Relaxed structures from a DFT study of these cases:
- Al in place of one Mo atom 0.6 Å below the Si-terminated Mo3Si(110) surface
- Al in place of one Mo atom 1.5 Å below the Si-terminated Mo3Si(110) surface
- Al in place of one Mo atom 2.4 Å below the Si-terminated Mo3Si(110) surface
- Al in place of one Mo atom 4.1 Å below the Si-terminated Mo3Si(110) surface

They can include metastable forms, forms that only their symmetry keeps from distorting, and reference structures, such as a clean host or a free molecule. Many lattices were held, and may come from another functional. Learned potentials proposed many of the starting structures, and made any amorphous part.

A slab (1 Al, 35 Mo and 16 Si atoms), relaxed in rev-vdW-DF2 with the first 16 atoms held:
52
Lattice="8.4742 0 0 -2.8247 7.9895 0 0 0 23.9" pbc="T T F"
Si 0 0 5.5
Si 4.237 0 5.5
Si -1.412 3.995 5.5
Si 2.825 3.995 5.5
Mo 6.356 1.498 6.365
Mo 0.706 2.497 6.365
Mo 0.706 5.493 6.365
Mo 3.531 6.491 6.365
Mo 2.119 0 7.23
Mo 3.531 1.997 7.23
Mo 4.943 3.995 7.23
Mo -2.119 5.992 7.23
Mo 7.768 0.499 8.095
Mo -0.706 3.495 8.095
Mo 2.119 4.494 8.095
Mo 2.119 7.49 8.095
Si 1.411 2.001 8.929
Si 5.647 1.999 8.941
Si 0.005 5.989 8.931
Si 4.233 5.992 8.929
Mo 3.513 0.514 9.832
Mo 3.542 3.488 9.829
Mo 6.336 4.506 9.832
Mo -2.103 7.479 9.83
Mo -0.7 1.993 10.659
Mo 0.707 3.994 10.676
Mo 2.12 5.991 10.676
Mo 3.537 7.985 10.659
Mo 2.117 1.504 11.549
Mo 4.937 5.492 11.549
Mo -0.7 6.487 11.546
Mo 4.967 2.48 11.565
Si 4.232 0.001 12.413
Si 8.469 0.004 12.403
Si 2.834 3.988 12.421
Si 7.059 3.999 12.413
Mo 6.411 1.459 13.27
Mo 0.598 2.52 13.272
Mo 0.792 5.431 13.258
Mo 3.473 6.585 13.273
Mo 3.535 2.008 14.109
Mo 4.934 3.987 14.109
Mo -2.11 5.984 14.126
Mo -0.696 7.984 14.126
Al 7.947 0.373 15.117
Mo -0.805 3.51 15.087
Mo 2.189 4.445 15.058
Mo 2.072 7.578 15.087
Si 0.072 5.94 15.634
Si 5.678 1.977 15.684
Si 1.398 2.067 15.67
Si 4.167 5.983 15.67

A slab (1 Al, 35 Mo and 16 Si atoms), relaxed in rev-vdW-DF2 with the first 16 atoms held:
52
Lattice="8.4742 0 0 -2.8247 7.9895 0 0 0 23.9" pbc="T T F"
Si 0 0 5.5
Si 4.237 0 5.5
Si -1.412 3.995 5.5
Si 2.825 3.995 5.5
Mo 6.356 1.498 6.365
Mo 0.706 2.497 6.365
Mo 0.706 5.493 6.365
Mo 3.531 6.491 6.365
Mo 2.119 0 7.23
Mo 3.531 1.997 7.23
Mo 4.943 3.995 7.23
Mo -2.119 5.992 7.23
Mo 7.768 0.499 8.095
Mo -0.706 3.495 8.095
Mo 2.119 4.494 8.095
Mo 2.119 7.49 8.095
Si 1.409 2.002 8.932
Si 5.648 2 8.937
Si 0.003 5.987 8.932
Si 4.238 5.989 8.937
Mo 3.512 0.509 9.832
Mo 3.548 3.486 9.828
Mo 6.338 4.503 9.828
Mo -2.1 7.48 9.832
Mo 6.356 0 10.655
Mo 7.758 2.001 10.671
Mo 0.706 3.995 10.685
Mo 2.128 5.988 10.671
Mo 2.114 1.508 11.543
Mo -0.702 6.481 11.543
Mo 4.941 2.497 11.563
Mo 4.945 5.492 11.563
Si 4.235 0.008 12.415
Si 5.651 7.981 12.415
Si 2.873 3.982 12.459
Si 7.013 4.007 12.459
Mo 6.443 1.425 13.26
Mo 0.627 2.555 13.256
Mo 0.785 5.434 13.256
Mo 3.443 6.564 13.26
Mo 2.118 0 14.087
Mo 3.53 1.98 14.12
Mo -2.118 6.008 14.12
Al 4.943 3.994 14.335
Mo 7.832 0.461 15.073
Mo -0.77 3.525 15.055
Mo 2.182 4.463 15.055
Mo 2.055 7.528 15.073
Si 1.361 2.024 15.632
Si 0.051 5.965 15.632
Si 5.711 1.925 15.655
Si 4.175 6.064 15.654

A slab (1 Al, 35 Mo and 16 Si atoms), relaxed in rev-vdW-DF2 with the first 16 atoms held:
52
Lattice="8.4742 0 0 -2.8247 7.9895 0 0 0 23.9" pbc="T T F"
Si 0 0 5.5
Si 4.237 0 5.5
Si -1.412 3.995 5.5
Si 2.825 3.995 5.5
Mo 6.356 1.498 6.365
Mo 0.706 2.497 6.365
Mo 0.706 5.493 6.365
Mo 3.531 6.491 6.365
Mo 2.119 0 7.23
Mo 3.531 1.997 7.23
Mo 4.943 3.995 7.23
Mo -2.119 5.992 7.23
Mo 7.768 0.499 8.095
Mo -0.706 3.495 8.095
Mo 2.119 4.494 8.095
Mo 2.119 7.49 8.095
Si 1.408 2.001 8.939
Si 5.654 1.994 8.942
Si 0 5.992 8.93
Si 4.233 5.995 8.939
Mo 3.517 0.507 9.826
Mo 3.551 3.481 9.837
Mo 6.343 4.505 9.826
Mo -2.105 7.481 9.823
Mo 6.342 0.002 10.703
Mo 7.762 2.009 10.704
Mo 0.711 4.002 10.66
Mo 2.113 5.985 10.66
Mo 2.117 1.506 11.547
Mo 4.935 5.492 11.547
Mo 4.944 2.497 11.56
Mo -0.71 6.494 11.554
Si 4.226 0.012 12.407
Si 8.469 0.004 12.428
Si 2.819 3.999 12.41
Si 7.047 4.002 12.407
Al 6.466 1.42 13.228
Mo 0.621 2.549 13.256
Mo 0.784 5.438 13.26
Mo 3.453 6.554 13.256
Mo 2.108 0.009 14.107
Mo 3.525 1.996 14.089
Mo 4.943 4.001 14.089
Mo 6.344 5.999 14.106
Mo -0.788 3.57 15.04
Mo 2.022 7.543 15.04
Mo 7.884 0.417 15.086
Mo 2.209 4.431 15.066
Si 5.768 1.914 15.58
Si 1.336 2.046 15.648
Si 0.069 5.944 15.632
Si 4.166 6.048 15.648

A slab (1 Al, 35 Mo and 16 Si atoms), relaxed in rev-vdW-DF2 with the first 16 atoms held:
52
Lattice="8.4742 0 0 -2.8247 7.9895 0 0 0 23.9" pbc="T T F"
Si 0 0 5.5
Si 4.237 0 5.5
Si -1.412 3.995 5.5
Si 2.825 3.995 5.5
Mo 6.356 1.498 6.365
Mo 0.706 2.497 6.365
Mo 0.706 5.493 6.365
Mo 3.531 6.491 6.365
Mo 2.119 0 7.23
Mo 3.531 1.997 7.23
Mo 4.943 3.995 7.23
Mo -2.119 5.992 7.23
Mo 7.768 0.499 8.095
Mo -0.706 3.495 8.095
Mo 2.119 4.494 8.095
Mo 2.119 7.49 8.095
Si 1.412 2.006 8.934
Si 5.638 2.005 8.941
Si 0.007 5.987 8.931
Si 4.229 5.99 8.934
Mo 3.524 0.532 9.83
Mo 3.538 3.491 9.832
Mo 6.322 4.489 9.83
Mo -2.104 7.48 9.825
Mo -0.71 2.01 10.671
Mo 0.702 3.999 10.671
Mo 2.113 5.994 10.671
Mo 3.518 7.989 10.671
Mo -0.714 6.497 11.544
Mo 2.127 1.53 11.562
Al 4.955 2.489 11.571
Mo 4.916 5.475 11.562
Si 4.241 0.023 12.419
Si 8.466 0.006 12.4
Si 2.834 3.988 12.405
Si 7.042 3.983 12.419
Mo 6.439 1.439 13.274
Mo 0.612 2.555 13.272
Mo 0.781 5.44 13.262
Mo 3.444 6.561 13.272
Mo 2.1 0 14.114
Mo 3.496 2.008 14.109
Mo 4.921 4.024 14.109
Mo -2.125 6.009 14.114
Mo 7.828 0.458 15.079
Mo -0.79 3.548 15.07
Mo 2.161 4.465 15.073
Mo 2.041 7.552 15.07
Si 5.687 1.971 15.624
Si 1.338 2.051 15.648
Si 0.052 5.955 15.64
Si 4.163 6.045 15.648
